Relaxed crystal structures

CrTaN (P4/nmm), relaxed in PBE:
{"group": "P4/nmm", "origin": 2, "cell": {"a": 3.014, "c": 7.399}, "sites": [["Cr", "2c", 0.25, 0.25, 0.086], ["N", "2c", 0.25, 0.25, 0.3659], ["Ta", "2c", 0.25, 0.25, 0.6793]]}

CrTiN2 (R-3m), relaxed in PBE:
{"group": "R-3m", "cell": {"a": 3.007, "c": 14.049}, "sites": [["Ti", "3a", 0, 0, 0], ["Cr", "3b", 0, 0, 0.5], ["N", "6c", 0, 0, 0.2477]]}

CrVN2 (P-6m2), relaxed in PBE:
{"group": "P-6m2", "cell": {"a": 2.713, "c": 5.228}, "sites": [["V", "1a", 0, 0, 0], ["Cr", "1b", 0, 0, 0.5], ["N", "2h", "1/3", "2/3", 0.253]]}

CrC (P-6m2), no spin, relaxed in PBE:
{"group": "P-6m2", "cell": {"a": 2.702, "c": 2.618}, "sites": [["Cr", "1a", 0, 0, 0], ["C", "1d", "1/3", "2/3", 0.5]]}

CrV3N4 (P-6m2), no spin, relaxed in PBE:
{"group": "P-6m2", "cell": {"a": 2.729, "c": 10.496}, "sites": [["Cr", "1a", 0, 0, 0], ["V", "2g", 0, 0, 0.2479], ["V", "1b", 0, 0, 0.5], ["N", "2h", "1/3", "2/3", 0.1224], ["N", "2h", "1/3", "2/3", 0.3738]]}
